Relaxed structures from a DFT study of these cases:
- an O vacancy near the interface of amorphous Al2O3 on amorphous InGaZnO4
- an O vacancy with added 2 H near the interface of amorphous Al2O3 on amorphous InGaZnO4

They can include metastable forms and reference structures, such as a clean host or a free molecule. Learned potentials proposed many of the starting structures, and made any amorphous part.

A periodic cell (Al52Ga20H2In20O157Zn20, charge +2), relaxed in r2SCAN:
271
Lattice="11 0 0 0 11 0 0 0 25.6374" pbc="T T T"
O 7.567 9.483 0.219
O 0.27 9.914 0.239
Ga 8.302 3.75 0.307
In 2.578 3.946 0.494
Zn 6.955 0.257 0.693
Zn 3.544 0.535 0.668
O 5.696 7.19 0.663
In 9.402 9.088 1.037
Ga 5.692 5.301 1.069
O 8.971 5.32 1.105
In 3.57 7.51 1.084
O 1.385 7.719 1.145
O 5.842 3.226 1.176
In 10.945 6.141 1.158
O 3.838 5.379 1.343
O 9.086 2.653 1.603
Zn 10.988 2.898 1.631
O 3.322 9.826 1.612
O 0.411 0.971 1.739
O 3.09 2.196 1.652
Zn 1.446 9.646 1.842
O 0.928 4.476 2.187
O 5.804 0.282 2.371
O 8.758 10.617 2.442
O 9.623 7.551 2.528
Ga 5.743 2.119 2.57
O 6.382 5.562 2.864
Zn 8.437 5.824 2.945
Ga 10.334 0.317 3.056
O 4.273 7.715 3.097
Ga 2.805 2.023 3.439
Zn 8.803 2.889 3.479
O 0.367 9.745 3.495
In 4.236 9.899 3.501
O 1.018 6.725 3.731
O 7.112 2.11 3.826
O 4.556 2.696 3.904
Zn 4.945 4.71 3.927
Ga 1.328 4.888 3.971
Ga 10.704 7.999 3.961
In 7.324 10.934 4.103
O 2.884 0.384 4.219
O 9.348 4.533 4.273
Zn 2.837 7.14 4.26
In 6.001 7.336 4.274
O 1.622 3.026 4.382
O 10.079 1.475 4.47
O 5.971 9.41 4.524
O 3.185 5.213 4.583
O 7.902 6.896 4.956
Zn 1.548 10.202 5.038
O 2.907 8.848 5.13
O 8.706 10.057 5.439
Ga 5.688 2.455 5.492
O 6.117 4.271 5.526
Zn 0.059 3.001 5.588
O 10.613 8.15 5.768
O 0.831 4.92 5.923
In 8.224 5 5.932
O 6.608 0.964 5.976
O 5.049 6.848 6.133
In 9.721 0.536 6.418
In 2.779 4.069 6.386
In 8.614 8.226 6.527
O 4.136 2.368 6.634
Zn 0.248 6.56 6.71
O 0.775 10.768 6.743
In 3.857 8.323 6.903
O 9.69 2.626 6.994
Zn 2.726 0.95 7.067
O 1.493 2.538 7.18
Zn 5.6 5.382 7.338
O 4.108 10.436 7.303
O 9.351 6.31 7.364
O 1.691 7.722 7.62
In 6.314 10.815 7.629
O 7.387 4.425 7.771
O 7.034 8.823 7.769
Ga 0.79 9.342 7.932
O 8.398 0.426 8.105
O 3.951 4.531 8.11
In 8.002 2.537 8.435
Ga 4.34 2.707 8.611
O 6.016 1.905 8.741
In 0.115 2.955 8.66
O 10.121 9.064 8.719
Zn 8.463 5.555 8.99
O 4.182 8.341 9.007
O 3.275 1.171 9.173
Ga 3.846 10.24 9.206
O 5.956 6.108 9.258
O 1.942 9.801 9.392
Zn 2.261 7.639 9.529
O 10.911 1.109 9.568
O 9.352 3.784 9.622
In 6.303 8.158 9.606
O 5.688 10.358 9.773
In 9.344 10.851 9.906
O 1.401 3.923 10.119
Zn 1.622 0.547 10.201
O 8.35 7.089 10.232
Ga 10.023 7.925 10.243
Ga 4.676 5.288 10.275
O 4.329 3.455 10.448
O 0.579 7.034 10.544
Zn 6.106 1.159 10.572
O 8.064 1.396 10.612
H 0.656 4.126 10.716
O 3.263 6.491 10.727
Ga 2.745 3.097 11.355
O 9.788 9.413 11.398
In 8.917 2.961 11.618
O 1.794 1.591 11.786
O 3.465 9.341 11.874
O 5.441 5.896 11.987
Zn 7.511 6.364 11.957
Ga 4.344 7.536 11.964
O 5.992 8.465 11.993
H 0.428 2.846 12.052
In 1.619 6.091 12.125
O 5.214 1.205 12.252
O 10.801 3.548 12.305
O 8.161 4.655 12.444
Zn 5.056 10.308 12.484
O 2.764 4.382 12.639
Ga 9.828 8.882 13.181
Ga 0.687 1.056 13.291
O 8.352 7.707 13.253
Ga 2.336 9.087 13.343
Zn 4.452 4.848 13.425
O 3.17 7.222 13.38
O 0.6 8.182 13.462
O 7.894 2.173 13.584
Ga 6.022 1.995 13.67
O 0.365 5.628 13.71
Ga 6.782 8.429 13.848
O 5.955 3.8 14.009
O 1.709 10.711 13.958
Al 7.808 4.088 14.082
O 6.322 10.186 14.086
Al 0.08 3.973 14.207
O 1.093 2.531 14.311
O 9.533 9.837 14.689
In 9.403 0.997 14.772
Al 0.578 6.958 14.817
O 9.437 3.742 14.901
O 7.509 5.586 15.061
O 3.23 9.146 15.058
O 5.739 7.585 15.214
O 4.182 5.667 15.319
Al 3.7 7.45 15.348
O 5.408 1.444 15.364
O 2.031 6.726 15.711
Al 2.105 10.379 15.715
Al 6.245 10.917 15.698
O 3.14 3.381 15.836
Al 5.876 5.671 15.844
O 10.215 7.218 15.835
O 0.727 4.268 16.036
Al 1.469 2.503 16.087
Al 2.514 5.012 16.103
O 7.89 0.317 16.21
Al 8.606 6.495 16.175
O 2.318 0.986 16.31
Al 9.862 8.978 16.261
O 0.581 9.614 16.345
Al 4.656 2.732 16.414
O 8.159 8.27 16.356
O 10.613 1.869 16.521
Al 9.799 3.512 16.724
O 5.787 4.088 16.78
O 5.553 9.738 16.795
Al 6.515 8.21 16.959
O 8.93 5.089 17.235
O 8.094 2.765 17.282
O 4 7.629 17.306
O 6.706 6.387 17.361
O 2.793 10.126 17.637
Al 7.295 4.269 17.675
Al 7.933 1.107 17.796
O 4.358 1.912 17.925
O 2.554 5.198 17.865
Al 4.245 9.277 17.883
Al 2.688 1.058 18.148
O 1.599 2.584 18.058
Al 1.054 9.572 18.061
Al 2.767 6.855 18.369
O 10.174 9.085 18.415
O 10.357 3.491 18.516
O 6.516 0.492 18.647
Al 10.933 1.763 18.613
O 1.402 7.94 18.562
O 9.37 0.774 18.745
Al 1.188 4.288 18.667
O 6.741 8.478 18.731
O 0.932 0.184 18.804
O 0.144 5.732 18.863
Al 9.485 5.035 19.212
Al 7.221 6.769 19.177
Al 10.726 7.414 19.244
O 8.968 6.836 19.291
O 7.477 4.742 19.36
Al 5.157 1.492 19.481
Al 9.497 10.258 19.631
O 4.567 9.327 19.654
Al 6.401 9.945 19.821
O 3.379 0.868 19.875
O 3.473 6.727 19.977
O 0.48 1.893 20.423
O 1.885 4.238 20.365
O 5.961 6.379 20.369
O 6.012 2.79 20.457
O 8.025 10.14 20.512
Al 0.999 0.181 20.704
Al 6.16 4.611 20.814
Al 4.86 7.749 20.779
O 2.095 9.748 20.84
O 5.599 0.338 20.886
O 9.783 4.719 20.94
O 0.129 7.471 20.973
O 10.486 10.31 21.041
Al 3.78 10.463 20.962
Al 2.959 5.463 21.092
Al 1.295 2.981 21.484
O 6.22 8.772 21.472
O 4.39 4.558 21.649
Al 6.617 1.654 21.832
Al 0.066 5.784 21.816
Al 1.678 8.169 21.774
O 3.623 8.244 22.024
O 1.828 6.278 22.174
Al 7.608 9.611 22.153
O 8.282 2.338 22.254
O 7.202 4.848 22.314
Al 8.89 4.193 22.395
O 1.002 0.46 22.516
O 2.693 2.446 22.504
O 0.425 3.96 22.637
O 3.88 10.934 22.763
Al 4.146 3.352 22.926
Al 10.621 10.229 22.855
O 7.004 0.099 23.018
O 9.081 9.074 22.992
O 5.617 2.385 23.135
O 9.795 5.94 23.09
Al 2.469 0.842 23.304
O 0.778 8.852 23.271
O 5.034 6.439 23.605
Al 6.588 5.757 23.715
Al 4.149 7.907 23.652
Al 9.284 7.458 23.768
Al 5.361 10.831 23.755
Al 8.713 1.719 23.877
O 10.011 0.53 24.178
O 9.319 3.543 24.216
O 7.586 7.167 24.201
Al 0.106 3.934 24.336
O 5.361 9.124 24.257
O 4.064 3.472 24.692
O 2.83 8.046 24.78
O 2.144 0.523 24.963
Al 5.718 2.64 25.028
Al 1.046 8.395 25.014
O 6.697 4.609 25.106
O 5.204 0.808 25.247
O 7.508 1.953 25.186
O 1.002 5.15 25.217
O 10.273 7.66 25.232
Al 6.556 8.22 25.206
O 0.596 2.578 25.349
Al 0.441 0.745 25.497

A periodic cell (Al52Ga20H2In20O157Zn20, charge +4), relaxed in r2SCAN:
271
Lattice="11 0 0 0 11 0 0 0 25.6374" pbc="T T T"
O 7.522 9.459 0.243
Ga 8.294 3.715 0.262
O 0.256 9.923 0.253
In 2.588 3.935 0.513
O 5.631 7.177 0.614
Zn 6.911 0.244 0.683
Zn 3.531 0.491 0.68
Ga 5.701 5.299 1.027
O 9.013 5.278 1.044
In 9.383 9.081 0.988
In 10.962 6.136 1.128
In 3.562 7.506 1.134
O 5.844 3.233 1.158
O 1.39 7.716 1.163
O 3.854 5.344 1.462
O 9.069 2.646 1.598
Zn 10.958 2.951 1.642
O 0.435 1.016 1.745
O 3.185 2.161 1.746
O 3.251 9.867 1.723
Zn 1.388 9.627 1.857
O 0.954 4.501 2.221
O 5.702 0.273 2.357
O 8.716 10.622 2.392
Ga 5.464 2.114 2.497
O 9.621 7.532 2.491
O 6.421 5.663 2.791
Zn 8.398 5.875 2.804
Ga 10.28 0.376 2.981
O 4.292 7.787 3.15
Zn 8.586 2.934 3.405
Ga 2.732 2.098 3.526
O 0.279 9.782 3.476
In 4.173 9.99 3.58
O 6.918 2.103 3.754
Zn 4.873 4.847 3.771
O 1.051 6.804 3.791
O 4.473 2.827 3.918
Ga 10.655 8.001 3.947
Ga 1.4 4.979 3.987
In 7.321 10.992 3.998
O 9.293 4.519 4.268
In 6.021 7.485 4.296
O 9.936 1.535 4.361
Zn 2.876 7.217 4.382
O 2.849 0.53 4.5
O 1.543 3.1 4.468
O 3.182 5.285 4.648
O 5.903 9.614 4.672
O 7.939 7.132 4.917
Zn 1.412 10.152 5.03
O 2.914 8.967 5.169
Zn 10.721 3.344 5.261
O 6.126 4.511 5.34
Ga 5.807 2.683 5.387
O 8.531 10.202 5.535
O 10.611 8.266 5.745
In 8.152 5.248 5.846
O 0.812 4.997 6.006
O 5.051 7.033 6.136
O 7.029 1.534 6.188
In 9.77 0.64 6.332
In 2.741 4.095 6.455
Zn 2.9 1.029 6.584
O 4.316 2.464 6.586
In 8.651 8.373 6.609
Zn 0.269 6.689 6.737
O 0.736 10.846 6.702
O 9.845 2.725 6.881
In 3.898 8.508 6.955
Zn 5.543 5.539 7.286
O 9.314 6.434 7.34
O 4.269 10.648 7.351
In 6.487 10.969 7.443
O 1.794 2.492 7.451
O 7.295 4.567 7.626
O 1.75 7.849 7.625
O 7.066 9.014 7.869
Ga 0.861 9.466 7.936
In 7.958 2.637 7.995
O 8.586 0.551 8.127
O 4.014 4.589 8.097
Ga 4.511 2.767 8.532
In 0.129 3.106 8.547
O 6.148 1.804 8.7
O 10.193 9.137 8.697
Zn 8.315 5.667 8.941
O 4.196 8.5 9.035
O 6.08 6.279 9.218
Ga 3.934 10.436 9.245
O 2.027 10.079 9.29
O 9.194 3.809 9.399
O 3.584 1.404 9.576
Zn 2.367 7.755 9.576
In 6.322 8.312 9.699
O 10.916 1.441 9.851
In 9.477 10.944 9.906
Zn 1.697 0.865 9.984
O 1.223 4.043 10.146
O 5.621 10.396 10.127
Ga 10.139 7.944 10.2
O 4.929 3.517 10.323
Ga 4.903 5.344 10.277
O 8.46 7.128 10.27
Zn 6.304 1.198 10.546
O 0.72 7.083 10.478
O 3.382 6.431 10.669
H 0.878 3.419 10.805
O 8.156 1.18 10.97
In 8.903 3.039 11.321
O 9.925 9.454 11.338
Ga 3.729 2.564 11.411
In 1.685 5.517 11.654
O 2.241 1.472 11.781
O 3.408 9.267 11.905
O 5.566 5.922 12.007
Zn 7.623 6.369 11.989
Ga 4.338 7.484 11.998
O 5.971 8.458 11.989
H 0.223 2.324 12.11
O 5.101 1.374 12.221
Zn 5.061 10.31 12.217
O 10.708 3.104 12.347
O 3.102 4.031 12.4
O 8.253 4.606 12.427
Ga 9.848 8.914 13.082
O 8.337 7.804 13.242
Ga 2.293 8.894 13.339
Zn 4.508 4.865 13.408
O 0.553 5.363 13.448
O 3.236 7.108 13.415
O 0.542 8.104 13.413
Ga 1.855 1.127 13.453
Ga 6.034 1.928 13.733
O 7.89 2.046 13.74
Ga 6.712 8.468 13.8
O 5.998 3.74 13.946
Al 7.819 4.013 14.045
O 6.215 10.238 14.032
O 1.514 10.511 13.999
Al 0.038 3.809 14.101
O 0.935 2.3 14.368
O 9.598 10.008 14.544
Al 0.589 6.734 14.56
O 9.435 3.66 14.877
In 9.212 1.051 15.048
O 7.506 5.526 15.013
O 3.139 9.042 15.075
O 5.762 7.566 15.196
O 4.194 5.582 15.328
Al 3.656 7.349 15.321
O 5.308 1.413 15.38
O 10.18 7.105 15.533
O 1.965 6.591 15.604
Al 6.114 10.867 15.698
O 3.072 3.288 15.799
Al 5.89 5.65 15.839
Al 2.017 10.211 15.803
Al 9.88 8.883 15.949
O 0.664 4.162 15.968
Al 2.47 4.935 16.073
Al 8.61 6.434 16.105
O 2.261 0.88 16.246
Al 1.405 2.417 16.153
O 7.754 0.194 16.298
O 8.233 8.245 16.313
O 0.466 9.524 16.424
O 10.554 1.802 16.526
Al 4.605 2.712 16.453
Al 9.832 3.514 16.715
O 5.78 4.046 16.779
O 5.485 9.662 16.79
Al 6.572 8.211 16.937
O 8.091 2.677 17.238
O 8.929 5.045 17.194
O 6.742 6.383 17.322
O 3.926 7.531 17.28
O 2.718 10.037 17.641
Al 7.309 4.189 17.652
O 2.496 5.115 17.836
Al 7.858 1.046 17.863
O 4.278 1.862 17.942
Al 4.181 9.171 17.876
O 1.549 2.507 18.043
Al 2.631 0.957 18.166
Al 0.946 9.481 18.164
Al 2.734 6.763 18.379
O 10.333 3.441 18.515
O 1.383 7.843 18.585
O 6.433 0.445 18.68
Al 10.879 1.71 18.681
Al 1.17 4.225 18.712
O 6.771 8.462 18.712
O 10.218 9.023 18.686
O 0.902 0.152 18.819
O 9.322 0.726 18.779
O 0.128 5.663 18.933
Al 7.218 6.742 19.151
O 7.48 4.653 19.337
Al 9.461 4.974 19.261
O 8.95 6.755 19.322
Al 10.7 7.356 19.327
Al 5.08 1.428 19.513
O 4.542 9.245 19.643
Al 9.46 10.229 19.721
Al 6.362 9.892 19.839
O 3.328 0.773 19.891
O 3.468 6.654 19.978
O 5.956 6.322 20.324
O 0.465 1.871 20.447
O 1.911 4.169 20.374
O 5.97 2.732 20.458
O 7.968 10.142 20.554
Al 0.976 0.153 20.741
Al 6.147 4.559 20.79
Al 4.85 7.68 20.779
O 2.024 9.686 20.837
O 5.544 0.274 20.922
O 9.775 4.647 20.982
Al 3.733 10.351 20.992
Al 2.957 5.412 21.109
O 0.086 7.408 21.055
O 10.432 10.363 21.128
Al 1.307 2.935 21.512
O 6.211 8.704 21.471
O 4.397 4.525 21.659
Al 6.586 1.601 21.827
Al 1.643 8.123 21.795
Al 0.066 5.72 21.863
O 3.61 8.254 22.008
O 1.841 6.245 22.189
Al 7.582 9.568 22.18
O 8.246 2.297 22.25
O 7.183 4.816 22.297
Al 8.848 4.127 22.404
O 1.007 0.45 22.549
O 2.708 2.413 22.519
O 0.477 3.949 22.657
O 3.847 10.881 22.788
Al 4.145 3.332 22.935
Al 10.609 10.221 22.903
O 6.999 0.074 23.043
O 9.065 9.048 23.026
O 5.596 2.338 23.146
O 9.804 5.877 23.15
Al 2.474 0.823 23.328
O 0.778 8.842 23.295
O 5.027 6.444 23.559
Al 4.136 7.91 23.645
Al 6.575 5.75 23.68
Al 9.286 7.421 23.771
Al 5.342 10.827 23.752
Al 8.678 1.662 23.864
O 10.004 0.518 24.212
O 9.32 3.486 24.2
O 7.58 7.144 24.204
O 5.356 9.12 24.242
Al 0.099 3.948 24.34
O 4.062 3.477 24.707
O 2.844 8.054 24.814
O 2.139 0.539 24.994
Al 5.712 2.627 25.02
Al 1.057 8.396 25.023
O 6.696 4.602 25.078
O 7.49 1.933 25.185
O 1.033 5.149 25.223
O 10.282 7.652 25.234
Al 6.534 8.203 25.184
O 5.179 0.796 25.258
O 0.606 2.607 25.38
Al 0.435 0.767 25.508

A periodic cell (Al52Ga20H2In20O157Zn20, charge +2), relaxed in r2SCAN:
271
Lattice="11 0 0 0 11 0 0 0 25.6374" pbc="T T T"
O 7.573 9.482 0.223
O 0.282 9.92 0.239
Ga 8.31 3.757 0.303
In 2.587 3.957 0.491
O 5.703 7.186 0.647
Zn 6.967 0.258 0.697
Zn 3.551 0.554 0.684
In 9.414 9.099 1.036
Ga 5.701 5.303 1.06
O 8.984 5.334 1.082
In 3.585 7.52 1.075
O 1.402 7.728 1.147
O 5.849 3.237 1.168
In 10.961 6.151 1.175
O 3.848 5.386 1.345
O 9.092 2.671 1.605
Zn 10.996 2.907 1.628
O 3.334 9.835 1.608
O 0.416 0.981 1.738
O 3.082 2.216 1.656
Zn 1.458 9.657 1.842
O 0.933 4.477 2.204
O 5.818 0.302 2.371
O 8.765 10.634 2.434
O 9.629 7.567 2.531
Ga 5.771 2.139 2.568
O 6.396 5.58 2.852
Zn 8.442 5.839 2.917
Ga 10.338 0.336 3.058
O 4.291 7.727 3.087
Ga 2.82 2.055 3.448
Zn 8.836 2.915 3.489
O 0.37 9.761 3.491
In 4.255 9.914 3.494
O 1.011 6.739 3.726
O 7.138 2.136 3.818
O 4.574 2.722 3.888
Zn 4.943 4.739 3.911
Ga 1.318 4.899 3.986
Ga 10.706 8.02 3.97
In 7.34 10.957 4.1
O 2.91 0.408 4.203
O 9.352 4.582 4.249
Zn 2.836 7.159 4.231
In 6.021 7.357 4.262
O 1.646 3.037 4.431
O 10.103 1.509 4.466
O 5.989 9.429 4.517
O 3.185 5.237 4.576
O 7.92 6.944 4.963
Zn 1.573 10.235 5.008
O 2.916 8.867 5.102
O 8.734 10.088 5.431
Ga 5.7 2.483 5.477
O 6.121 4.3 5.503
Zn 0.12 3.015 5.687
O 10.639 8.19 5.783
O 0.837 4.948 5.923
In 8.238 5.044 5.911
O 6.617 0.989 5.959
O 5.063 6.865 6.113
In 9.751 0.574 6.404
In 2.797 4.115 6.394
In 8.631 8.268 6.54
O 4.135 2.394 6.609
Zn 0.248 6.576 6.718
O 0.821 10.821 6.721
In 3.865 8.331 6.878
O 9.755 2.639 7.049
Zn 2.716 0.986 7.067
O 1.517 2.633 7.291
Zn 5.621 5.406 7.31
O 4.134 10.439 7.266
O 9.353 6.342 7.37
O 1.726 7.719 7.581
In 6.326 10.833 7.608
O 7.396 4.432 7.73
O 7.043 8.847 7.777
Ga 0.805 9.33 7.842
O 8.42 0.441 8.075
O 3.986 4.558 8.108
In 8.034 2.554 8.398
Ga 4.373 2.718 8.574
O 10.128 9.094 8.637
O 6.045 1.903 8.691
In 0.18 3.083 8.825
Zn 8.411 5.582 8.975
O 4.185 8.342 8.994
O 3.304 1.177 9.111
O 5.992 6.122 9.236
Ga 3.858 10.248 9.16
O 1.945 9.809 9.312
Zn 2.279 7.694 9.528
O 9.315 3.831 9.626
In 6.296 8.18 9.613
O 10.919 1.197 9.68
O 5.679 10.37 9.762
In 9.372 10.879 9.86
Zn 1.645 0.555 10.114
Ga 10.015 7.932 10.145
Ga 4.703 5.279 10.231
O 8.34 7.114 10.221
O 4.412 3.436 10.409
O 1.367 3.882 10.411
O 0.558 7.021 10.395
Zn 6.099 1.177 10.537
O 8.054 1.384 10.585
O 3.249 6.441 10.689
Ga 2.838 3.02 11.33
O 9.793 9.415 11.31
In 8.874 2.96 11.569
H 0.349 3.424 11.587
In 1.495 5.664 11.715
O 2.169 1.375 11.757
O 3.401 9.305 11.838
Zn 7.505 6.361 11.942
O 5.449 5.889 11.955
Ga 4.287 7.494 11.958
O 5.933 8.467 11.967
O 5.238 1.184 12.231
O 10.748 3.207 12.357
O 8.161 4.647 12.439
Zn 4.98 10.299 12.419
O 2.836 4.273 12.656
H 10.366 0.752 12.91
Ga 0.943 1.102 13.1
Ga 9.813 8.895 13.084
O 8.315 7.755 13.216
Ga 2.297 9.019 13.325
Zn 4.478 4.846 13.417
O 3.225 7.228 13.424
O 0.545 8.16 13.377
O 0.396 5.494 13.501
O 7.922 2.088 13.6
Ga 6.027 1.937 13.67
Ga 6.715 8.439 13.796
O 5.98 3.744 13.964
O 1.59 10.633 13.953
Al 0.065 3.876 14.121
Al 7.793 4.07 14.066
O 6.259 10.191 14.08
O 1.025 2.408 14.333
Al 0.584 6.84 14.596
O 9.547 9.944 14.565
In 9.297 1.043 14.905
O 9.424 3.684 14.859
O 7.492 5.565 15.04
O 3.162 9.125 15.076
O 5.759 7.583 15.214
O 4.185 5.639 15.318
Al 3.653 7.417 15.296
O 5.39 1.44 15.374
O 1.973 6.654 15.612
O 10.195 7.176 15.597
Al 2.027 10.338 15.709
Al 6.18 10.893 15.704
O 3.112 3.346 15.822
Al 5.868 5.694 15.857
O 0.683 4.212 15.973
Al 9.873 8.936 16.028
Al 1.459 2.457 16.083
Al 2.487 4.983 16.061
Al 8.623 6.473 16.111
O 7.831 0.258 16.249
O 2.293 0.938 16.307
O 8.217 8.262 16.338
Al 4.638 2.729 16.425
O 0.494 9.605 16.379
O 10.562 1.825 16.471
Al 9.829 3.52 16.694
O 5.783 4.085 16.775
O 5.524 9.706 16.805
Al 6.559 8.223 16.948
O 8.095 2.735 17.238
O 8.944 5.081 17.189
O 6.728 6.397 17.349
O 3.951 7.582 17.274
Al 7.312 4.247 17.644
O 2.74 10.085 17.654
Al 7.908 1.092 17.82
O 2.514 5.167 17.827
O 4.322 1.898 17.93
Al 4.195 9.226 17.861
O 1.559 2.551 18.038
Al 2.657 1.006 18.15
Al 0.99 9.534 18.105
Al 2.749 6.813 18.36
O 10.341 3.467 18.497
O 1.393 7.891 18.555
O 10.218 9.059 18.597
O 6.487 0.483 18.654
Al 10.914 1.746 18.667
Al 1.186 4.261 18.678
O 6.78 8.479 18.72
O 0.914 0.178 18.822
O 9.352 0.765 18.764
O 0.14 5.698 18.901
Al 9.479 5.005 19.236
Al 7.232 6.764 19.16
O 7.493 4.699 19.335
O 8.969 6.793 19.312
Al 10.72 7.395 19.288
Al 5.125 1.468 19.488
O 4.562 9.288 19.634
Al 9.488 10.257 19.684
Al 6.389 9.927 19.819
O 3.355 0.83 19.88
O 3.479 6.69 19.96
O 5.967 6.352 20.335
O 0.478 1.895 20.445
O 1.911 4.206 20.359
O 6.003 2.763 20.455
O 8 10.158 20.533
Al 0.996 0.174 20.728
Al 6.163 4.587 20.796
Al 4.863 7.72 20.761
O 2.068 9.722 20.841
O 5.573 0.309 20.89
O 9.79 4.677 20.96
O 0.12 7.442 21.015
Al 3.767 10.415 20.968
Al 2.969 5.443 21.09
O 10.462 10.358 21.098
Al 1.317 2.969 21.5
O 6.224 8.738 21.459
O 4.404 4.544 21.643
Al 6.611 1.624 21.831
Al 0.076 5.756 21.84
Al 1.669 8.152 21.787
O 3.629 8.245 22.005
O 1.848 6.264 22.174
Al 7.599 9.592 22.162
O 8.273 2.321 22.256
O 7.199 4.84 22.3
Al 8.874 4.169 22.4
O 1.02 0.46 22.536
O 2.717 2.433 22.505
O 0.472 3.969 22.65
O 3.877 10.909 22.772
Al 4.162 3.348 22.927
Al 10.62 10.234 22.886
O 6.994 0.083 23.02
O 9.077 9.066 23.006
O 5.622 2.37 23.136
O 9.804 5.919 23.11
Al 2.487 0.838 23.317
O 0.78 8.849 23.281
O 5.036 6.435 23.58
Al 4.156 7.905 23.637
Al 6.591 5.756 23.702
Al 9.295 7.448 23.774
Al 5.357 10.825 23.763
Al 8.715 1.712 23.88
O 10.014 0.529 24.193
O 9.325 3.531 24.205
O 7.591 7.161 24.193
Al 0.109 3.948 24.34
O 5.37 9.116 24.251
O 4.076 3.478 24.691
O 2.84 8.043 24.77
O 2.156 0.536 24.977
Al 5.726 2.637 25.025
Al 1.056 8.395 25.02
O 6.708 4.609 25.092
O 7.514 1.95 25.189
O 1.008 5.158 25.23
O 10.283 7.662 25.239
Al 6.569 8.219 25.2
O 5.207 0.807 25.252
O 0.599 2.587 25.348
Al 0.451 0.754 25.503
